Relaxed structures from a DFT study of these cases:
- a 2-atom Ru cluster on monolayer h-BN
- a single Ru adatom on monolayer h-BN
- a 3-atom Ru cluster on monolayer h-BN
- a 4-atom Ru cluster on monolayer h-BN
- a 5-atom Ru cluster on monolayer h-BN
- a 6-atom Ru cluster on monolayer h-BN

They can include metastable forms and reference structures, such as a clean host or a free molecule. Learned potentials proposed many of the starting structures, and made any amorphous part.

A slab (B25N25Ru5, net moment 2 μB), relaxed in rev-vdW-DF2:
55
Lattice="12.5465 0 0 6.2732 10.8656 0 0 0 18.5725" pbc="T T F"
N 11.278 5.079 1.618
B 12.511 4.367 1.822
B 7.526 0.001 1.929
N 8.779 0.719 1.886
N 11.291 0.701 1.874
B 11.262 2.143 1.869
B 8.773 2.166 1.918
N 10.02 2.879 1.853
N 12.533 2.888 1.873
N 13.803 5.088 1.878
B 13.813 6.561 1.87
N 12.554 7.268 1.855
N 15.076 7.256 1.874
B 5.022 8.69 1.95
B 12.548 8.705 1.92
B 15.062 8.701 1.874
N 13.804 9.423 1.887
N 16.316 9.414 1.887
B 16.306 10.856 1.874
N 6.271 0.726 2.019
N 7.522 2.896 2.025
B 10.072 4.348 2.042
B 3.776 6.528 1.973
B 11.308 6.489 2.043
N 5.027 7.245 1.992
N 6.277 9.409 1.992
N 11.291 9.423 2.027
B 6.272 10.85 1.973
B 5.02 -0.001 2.069
N 1.249 0.71 2.082
B 6.275 2.173 2.068
B 7.529 4.345 2.1
B 5.022 4.354 2.123
N 3.774 5.083 2.081
N 6.274 5.071 2.111
N 8.778 5.069 2.146
B 6.277 6.52 2.077
B 8.782 6.52 2.147
N 7.529 7.243 2.112
N 10.036 7.248 2.147
B 7.53 8.689 2.078
B 10.039 8.692 2.101
N 8.782 9.415 2.112
B 8.778 10.859 2.123
N 3.762 0.724 2.156
B 3.783 2.162 2.207
B 13.779 2.154 2.168
N 5.018 2.9 2.155
B 15.062 4.375 2.168
N 2.504 2.901 2.264
Ru 12.133 3.13 4.005
Ru 13.39 5.303 4.011
Ru 10.285 4.308 4.346
Ru 2.012 3.178 4.368
Ru 11.448 6.317 4.353

A slab (B25N25Ru5), relaxed in PBEsol:
55
Lattice="12.5185 0 0 6.2592 10.8413 0 0 0 18.5311" pbc="T T F"
B 2.504 4.338 1.931
N 3.753 5.062 1.921
N 13.776 5.063 1.916
B 13.772 6.506 1.888
B 16.272 6.506 1.9
N 5.004 7.229 1.921
N 12.521 7.231 1.897
N 15.022 7.227 1.87
B 5.006 8.672 1.929
B 12.519 8.673 1.907
B 15.022 8.671 1.886
N 11.267 9.396 1.947
N 13.769 9.392 1.895
N 16.274 9.389 1.913
B 2.503 0 1.993
N 1.254 0.721 2.017
N 3.755 0.722 1.988
N 6.256 0.717 2.01
N 8.761 0.7 2.028
B 1.259 2.169 2.017
B 3.751 2.168 1.982
N 2.506 2.893 1.969
N 4.998 2.894 2.002
B 4.998 4.341 1.986
B 12.527 4.344 2.002
N 6.244 5.068 2.04
N 11.285 5.072 2.033
B 6.251 6.51 1.986
B 11.276 6.506 1.974
N 7.504 7.234 2.002
N 10.018 7.233 2.011
B 7.509 8.678 1.982
B 10.016 8.677 1.978
N 6.259 9.393 1.967
N 8.763 9.396 1.987
B 6.262 10.835 2.015
B 11.264 10.839 1.978
B 13.774 10.833 1.971
B 16.272 10.83 1.998
N 11.271 0.703 2.062
B 6.235 2.16 2.052
B 11.291 2.154 2.144
N 7.49 2.886 2.132
N 10.037 2.878 2.139
N 12.538 2.897 2.065
N 8.757 5.08 2.135
B 8.758 6.53 2.054
B 7.485 4.351 2.191
B 8.758 2.139 2.276
B 10.038 4.355 2.28
Ru 10.311 2.719 4.282
Ru 7.881 2.799 4.363
Ru 9.022 4.781 4.365
Ru 8.966 2.216 6.302
Ru 10.069 4.13 6.305

A slab (B25N25Ru5), relaxed in rev-vdW-DF2:
55
Lattice="12.5465 0 0 6.2732 10.8656 0 0 0 18.5725" pbc="T T F"
B 2.509 4.347 1.943
N 3.762 5.073 1.933
N 13.807 5.074 1.93
B 13.803 6.521 1.912
B 16.308 6.521 1.918
N 5.016 7.245 1.932
N 12.549 7.247 1.924
N 15.056 7.243 1.897
B 5.018 8.692 1.94
B 12.547 8.692 1.935
B 15.056 8.69 1.91
N 13.8 9.413 1.922
N 16.31 9.411 1.926
B 2.509 0 2.005
N 1.257 0.723 2.017
N 3.764 0.724 2.003
N 6.271 0.72 2.021
N 8.781 0.704 2.023
N 11.296 0.707 2.041
B 1.261 2.174 2.013
B 3.76 2.172 1.991
N 2.512 2.899 1.976
N 5.01 2.9 2.002
N 12.564 2.903 2.046
B 5.01 4.35 1.984
B 12.555 4.353 1.998
N 6.26 5.078 2.022
N 11.309 5.082 2.028
B 6.266 6.525 1.983
B 11.3 6.521 1.986
N 7.521 7.25 2.001
N 10.04 7.248 2.022
B 7.526 8.697 1.989
B 10.038 8.696 1.997
N 6.274 9.414 1.972
N 8.783 9.417 2.002
N 11.292 9.417 1.973
B 6.276 10.859 2.01
B 11.289 10.863 1.997
B 13.804 10.857 1.983
B 16.309 10.855 1.993
B 6.251 2.166 2.053
B 11.315 2.159 2.116
N 7.508 2.894 2.13
N 10.058 2.885 2.131
N 8.776 5.089 2.13
B 8.778 6.542 2.053
B 7.504 4.36 2.161
B 8.778 2.146 2.256
B 10.058 4.363 2.26
Ru 10.352 2.719 4.309
Ru 7.902 2.801 4.406
Ru 9.05 4.797 4.406
Ru 9.005 2.209 6.35
Ru 10.117 4.141 6.349

A slab (B25N25Ru6, net moment 2 μB), relaxed in r2SCAN+rVV10:
56
Lattice="12.4975 0 0 6.2488 10.8232 0 0 0 18.5" pbc="T T F"
B 12.498 4.331 1.812
N 11.252 5.052 1.796
N 13.744 5.052 1.797
B 11.251 6.491 1.799
B 13.745 6.491 1.798
N 12.498 7.21 1.773
N 12.498 2.888 1.87
B 10.011 4.335 1.911
B 14.984 4.335 1.916
B 16.235 6.497 1.949
N 10 7.213 1.856
N 14.995 7.214 1.85
B 10 8.648 1.92
B 12.498 8.645 1.861
B 14.994 8.648 1.92
N 11.246 9.357 1.918
N 13.748 9.357 1.927
B 0 0 2.015
N 1.242 0.724 2.015
N 6.247 0.709 2.048
N 11.256 0.724 2.014
B 11.255 2.173 1.95
B 13.74 2.174 1.954
N 2.478 2.898 1.986
N 10.02 2.897 1.975
N 3.729 5.065 1.99
N 8.769 5.064 1.988
B 8.76 6.496 1.954
N 4.994 7.22 2.011
N 7.504 7.22 2.018
B 5 8.659 2.006
B 7.498 8.659 2.008
N 6.249 9.38 2.024
N 8.746 9.371 1.995
N 16.249 9.372 1.996
N 3.728 0.709 2.131
N 8.769 0.709 2.134
N 4.986 2.898 2.131
N 7.511 2.895 2.113
B 6.249 6.531 2.086
B 8.719 10.805 2.056
B 11.237 10.78 2.144
B 16.276 10.806 2.059
B 3.707 2.175 2.228
B 6.249 2.161 2.233
B 8.79 2.177 2.209
B 4.963 4.361 2.235
B 7.534 4.358 2.234
N 6.249 5.08 2.223
B 13.757 10.781 2.167
Ru 6.211 0.763 4.183
Ru 7.564 2.925 4.239
Ru 3.859 0.742 4.262
Ru 8.596 0.697 4.253
Ru 4.96 2.975 4.252
Ru 6.278 4.973 4.376

A slab (B25N25Ru6, net moment 4 μB), relaxed in r2SCAN+rVV10:
56
Lattice="12.4975 0 0 6.2488 10.8232 0 0 0 18.5" pbc="T T F"
B 7.499 4.33 1.941
N 6.252 5.052 1.932
N 8.745 5.053 1.935
B 6.251 6.495 1.925
B 8.746 6.495 1.929
N 5.002 7.218 1.932
N 7.498 7.215 1.915
N 9.995 7.218 1.94
B 5 8.658 1.942
B 7.498 8.656 1.929
B 9.997 8.658 1.949
N 6.248 9.376 1.936
N 8.749 9.376 1.94
B 7.498 0 1.985
N 1.25 0.703 2.029
N 3.751 0.715 2.01
N 6.249 0.721 1.986
N 8.747 0.721 1.983
N 11.246 0.715 2.002
B 3.769 2.153 2.033
B 6.253 2.164 1.982
B 8.744 2.164 1.983
B 11.229 2.154 2.025
N 5.006 2.888 1.998
N 7.498 2.886 1.963
N 9.991 2.888 2.001
B 5.006 4.335 1.981
B 9.992 4.336 1.987
N 3.765 5.06 2.017
N 11.232 5.061 2.028
B 3.758 6.497 1.982
B 11.239 6.496 1.991
B 13.748 6.517 2.034
N 12.493 7.221 2.01
N 15.002 7.221 1.999
B 12.496 8.663 1.989
B 14.999 8.663 1.983
N 11.247 9.38 1.973
N 13.747 9.381 1.987
N 16.247 9.38 1.964
B 6.251 10.814 1.988
B 8.745 10.814 1.992
B 11.251 10.82 1.989
B 16.244 10.82 1.983
N 2.516 2.877 2.117
N 12.481 2.877 2.105
N 13.748 5.07 2.118
B 1.248 2.138 2.226
B 2.523 4.343 2.206
B 12.474 4.341 2.226
Ru 2.419 2.929 4.405
Ru 12.521 2.899 4.402
Ru 13.747 4.957 4.407
Ru 2.396 2.922 6.671
Ru 12.505 2.886 6.658
Ru 13.727 4.938 6.672

A slab (B25N25Ru6), relaxed in r2SCAN+rVV10:
56
Lattice="12.4975 0 0 6.2488 10.8232 0 0 0 18.5" pbc="T T F"
N 13.719 5.048 1.57
N 3.76 5.054 1.614
B 3.76 6.512 1.595
N 15.002 7.233 1.621
B 14.969 4.361 1.692
N 5.022 7.224 1.675
B 5.006 8.666 1.742
B 15.002 8.661 1.779
N 6.255 9.379 1.85
N 16.25 9.385 1.752
N 1.249 0.709 1.934
N 11.243 0.715 1.886
B 13.708 2.143 1.943
N 12.479 2.864 1.935
B 13.778 6.46 1.933
B 6.245 10.818 1.884
B 16.244 10.822 1.876
N 8.746 0.72 1.99
B 11.238 2.157 1.962
N 2.475 2.9 1.971
B 6.254 6.526 1.961
N 7.505 7.223 2.035
B 7.503 8.664 1.965
N 8.753 9.374 2.037
N 13.754 9.376 1.979
B 8.747 10.812 2.018
B 13.751 10.818 2.038
N 3.744 0.705 2.099
N 6.249 0.714 2.137
B 8.749 2.162 2.088
N 9.991 2.882 2.077
B 12.549 4.331 2.143
B 10.001 8.654 2.135
B 12.509 8.66 2.12
N 11.254 9.373 2.145
B 11.246 10.814 2.126
B 3.729 2.149 2.185
B 6.26 2.154 2.195
N 4.992 2.881 2.201
N 7.498 2.889 2.183
B 7.511 4.332 2.219
B 10.003 4.326 2.161
B 4.955 4.38 2.191
N 11.241 5.047 2.187
N 6.252 5.082 2.201
N 8.748 5.054 2.2
B 8.751 6.497 2.157
B 11.245 6.481 2.217
N 10.001 7.214 2.192
N 12.516 7.21 2.206
Ru 2.406 3.547 4.024
Ru 15.668 5.722 3.959
Ru 4.647 2.804 4.332
Ru 5.385 5.026 4.272
Ru 13.504 6.524 4.265
Ru 12.816 4.335 4.405

A slab (B25N25Ru6, net moment 2 μB), relaxed in r2SCAN+rVV10:
56
Lattice="12.4975 0 0 6.2488 10.8232 0 0 0 18.5" pbc="T T F"
N 10.004 7.212 1.674
N 8.74 5.027 1.783
N 11.264 9.399 1.783
B 5.005 0.005 1.853
B 7.503 0.005 1.894
N 6.254 0.726 1.852
N 8.753 0.719 1.927
B 6.247 2.165 1.879
B 8.747 2.158 1.893
N 4.997 2.888 1.938
N 7.497 2.88 1.852
N 9.998 2.874 1.932
B 7.497 4.321 1.853
B 9.978 4.311 1.909
B 12.502 8.685 1.912
N 13.758 9.386 1.934
B 10 -0.001 2.019
N 3.751 0.727 1.962
B 3.748 2.169 1.992
B 11.247 2.16 2.033
B 4.995 4.328 1.99
N 6.245 5.047 1.958
B 8.78 6.479 1.978
B 11.221 6.508 1.962
B 10.028 8.639 1.992
B 15 8.661 2.032
B 0 0.001 2.115
B 2.502 0.016 2.061
N 1.25 0.725 2.101
N 11.249 0.72 2.064
B 13.747 2.168 2.092
N 2.498 2.889 2.07
N 12.495 2.886 2.09
B 12.497 4.325 2.107
B 14.994 4.331 2.09
N 11.234 5.043 2.054
N 3.746 5.051 2.068
N 13.742 5.054 2.116
B 6.236 6.483 2.058
B 13.75 6.497 2.107
B 16.243 6.493 2.09
N 4.996 7.214 2.099
N 7.496 7.206 2.095
N 12.497 7.232 2.056
N 14.995 7.218 2.088
B 4.998 8.658 2.114
N 6.247 9.381 2.147
N 8.755 9.388 2.099
N 16.249 9.38 2.063
B 7.492 8.663 2.164
Ru 8.369 6.87 4.217
Ru 9.481 8.792 4.223
Ru 10.549 5.576 4.338
Ru 11.701 7.555 4.358
Ru 9.484 6.186 6.244
Ru 10.632 8.161 6.254

A slab (B25N25Ru6), relaxed in PBEsol:
56
Lattice="12.5185 0 0 6.2592 10.8413 0 0 0 18.5311" pbc="T T F"
N 13.738 5.052 1.562
N 15.018 7.254 1.629
B 14.98 4.362 1.736
N 3.754 5.081 1.735
B 16.279 6.548 1.686
N 5.033 7.245 1.729
N 16.276 9.405 1.746
B 15.021 8.683 1.758
B 17.533 8.688 1.757
B 10.012 0.001 1.87
N 1.251 0.705 1.931
N 11.263 0.717 1.893
N 2.483 2.893 1.942
B 13.794 6.471 1.945
N 6.266 9.396 1.854
N 13.771 9.398 1.928
B 18.773 10.836 1.886
N 8.761 0.724 1.98
B 13.731 2.139 1.954
B 11.256 2.16 1.98
N 12.5 2.868 1.958
B 6.264 6.541 2.003
B 7.515 8.678 1.964
N 8.768 9.386 2.01
B 8.763 10.826 1.991
B 13.773 10.837 2.006
N 3.752 0.698 2.063
N 6.261 0.711 2.11
B 8.767 2.165 2.1
N 10.011 2.888 2.096
B 12.572 4.34 2.139
N 7.518 7.235 2.056
B 10.018 8.667 2.098
B 12.526 8.674 2.068
N 11.269 9.388 2.09
B 11.266 10.828 2.083
B 3.737 2.141 2.177
B 6.273 2.149 2.214
N 5.004 2.88 2.192
N 7.516 2.89 2.208
B 7.531 4.334 2.247
B 10.026 4.334 2.186
B 4.976 4.379 2.239
N 6.267 5.089 2.233
N 8.767 5.061 2.224
N 11.266 5.057 2.209
B 8.767 6.507 2.165
B 11.267 6.498 2.205
N 10.017 7.225 2.174
N 12.527 7.23 2.163
Ru 3.28 5.626 3.842
Ru 2.454 3.446 3.966
Ru 13.731 6.448 4.209
Ru 4.74 2.75 4.275
Ru 5.454 4.935 4.282
Ru 12.94 4.314 4.373

A slab (B25N25Ru6), relaxed in rev-vdW-DF2:
56
Lattice="12.5465 0 0 6.2732 10.8656 0 0 0 18.5725" pbc="T T F"
N 13.778 5.063 1.631
B 16.316 6.558 1.724
N 15.054 7.265 1.663
B 15.019 4.37 1.795
N 3.762 5.091 1.808
N 5.042 7.257 1.754
B 5.025 8.704 1.769
B 15.055 8.7 1.767
N 16.313 9.424 1.756
B 10.035 0 1.872
N 1.254 0.709 1.928
N 11.288 0.719 1.894
N 6.279 9.417 1.854
N 13.802 9.419 1.92
B 18.815 10.861 1.884
N 8.782 0.725 1.976
B 13.763 2.146 1.964
B 11.283 2.165 1.979
N 2.49 2.9 2.001
N 12.531 2.875 1.966
B 13.821 6.493 1.971
B 6.279 6.553 2.013
N 7.534 7.251 2.046
B 7.531 8.697 1.956
B 12.551 8.693 2.04
N 8.786 9.41 1.994
B 8.781 10.852 1.982
B 13.805 10.861 1.995
N 3.76 0.703 2.055
N 6.275 0.715 2.092
B 8.787 2.17 2.092
N 10.034 2.895 2.091
B 8.787 6.522 2.146
N 10.037 7.243 2.143
N 12.549 7.249 2.13
B 10.04 8.688 2.071
N 11.293 9.411 2.061
B 11.292 10.854 2.065
B 3.748 2.144 2.189
B 6.289 2.154 2.21
N 7.532 2.897 2.2
B 7.548 4.345 2.244
B 10.048 4.345 2.171
B 12.59 4.347 2.154
N 8.787 5.073 2.207
N 11.29 5.071 2.19
B 11.291 6.515 2.171
N 5.014 2.883 2.25
B 4.993 4.387 2.297
N 6.283 5.1 2.258
Ru 3.295 5.635 3.945
Ru 2.456 3.439 4.067
Ru 13.773 6.465 4.318
Ru 4.751 2.737 4.369
Ru 5.488 4.933 4.363
Ru 12.96 4.319 4.474

A slab (B25N25Ru6, net moment 2 μB), relaxed in PBEsol:
56
Lattice="12.5185 0 0 6.2592 10.8413 0 0 0 18.5311" pbc="T T F"
N 10.014 7.229 1.591
B 7.508 4.328 1.847
N 8.752 5.034 1.786
N 11.283 9.418 1.792
B 5.013 0.007 1.851
B 7.516 0.006 1.906
N 3.756 0.73 1.947
N 6.265 0.728 1.853
N 8.769 0.72 1.943
B 6.258 2.169 1.869
B 8.761 2.161 1.904
N 5.004 2.893 1.917
N 7.51 2.884 1.851
B 9.992 4.32 1.919
N 6.253 5.056 1.943
B 12.522 8.701 1.922
B 3.753 2.174 1.974
B 11.266 2.163 2.048
N 10.014 2.877 1.952
B 5.002 4.336 1.972
N 11.252 5.052 2.043
B 8.805 6.494 1.968
B 11.223 6.53 1.97
N 12.518 7.244 2.046
B 10.045 8.642 1.971
B 15.026 8.676 2.049
N 13.782 9.404 1.954
B 16.277 10.84 2.04
B 0.002 0 2.142
B 2.508 0.016 2.066
N 1.253 0.726 2.115
N 11.269 0.72 2.085
B 13.769 2.172 2.094
N 2.501 2.894 2.057
N 12.515 2.891 2.098
B 12.517 4.334 2.11
B 15.018 4.339 2.079
N 3.752 5.06 2.056
N 13.766 5.062 2.111
B 6.248 6.493 2.063
B 13.771 6.507 2.111
B 16.271 6.504 2.093
N 5.005 7.225 2.113
N 7.511 7.214 2.115
N 15.021 7.23 2.1
B 5.009 8.672 2.141
N 8.774 9.403 2.119
N 16.278 9.395 2.085
B 7.509 8.674 2.202
N 6.261 9.395 2.19
Ru 10.6 5.585 4.233
Ru 8.471 6.84 4.18
Ru 11.728 7.538 4.237
Ru 9.576 8.754 4.184
Ru 9.568 6.191 6.215
Ru 10.683 8.122 6.219

A slab (B25N25Ru6, net moment 2 μB), relaxed in rev-vdW-DF2:
56
Lattice="12.5465 0 0 6.2732 10.8656 0 0 0 18.5725" pbc="T T F"
N 10.039 7.243 1.624
N 8.773 5.046 1.791
N 11.308 9.437 1.794
B 5.025 0.006 1.86
B 7.533 0.005 1.915
N 6.279 0.729 1.868
B 6.272 2.174 1.889
B 8.781 2.166 1.914
N 5.016 2.899 1.94
N 7.527 2.89 1.866
B 7.526 4.338 1.858
B 10.016 4.33 1.916
B 12.55 8.719 1.918
N 3.765 0.73 1.959
N 8.788 0.721 1.952
B 3.762 2.178 1.991
B 11.291 2.169 2.049
N 10.037 2.885 1.953
B 5.013 4.345 1.99
N 6.268 5.067 1.957
N 11.276 5.066 2.049
B 8.819 6.507 1.973
B 11.257 6.54 1.951
N 12.543 7.26 2.05
B 10.066 8.666 1.975
B 15.059 8.695 2.049
N 13.812 9.423 1.955
B 16.313 10.864 2.043
B 0.002 0 2.136
B 2.513 0.015 2.066
N 1.256 0.727 2.113
N 11.294 0.722 2.086
B 13.8 2.177 2.099
N 2.507 2.9 2.071
N 12.543 2.898 2.099
B 12.543 4.345 2.112
B 15.051 4.349 2.091
N 3.76 5.071 2.071
N 13.795 5.074 2.117
B 6.262 6.508 2.064
B 13.801 6.523 2.112
B 16.307 6.519 2.099
N 5.017 7.242 2.112
N 7.527 7.232 2.109
N 15.054 7.246 2.099
B 5.019 8.691 2.135
N 8.793 9.423 2.111
N 16.314 9.416 2.086
B 7.525 8.694 2.183
N 6.275 9.416 2.175
Ru 8.45 6.871 4.223
Ru 9.564 8.801 4.225
Ru 10.604 5.608 4.327
Ru 11.735 7.567 4.328
Ru 9.528 6.235 6.29
Ru 10.653 8.184 6.291
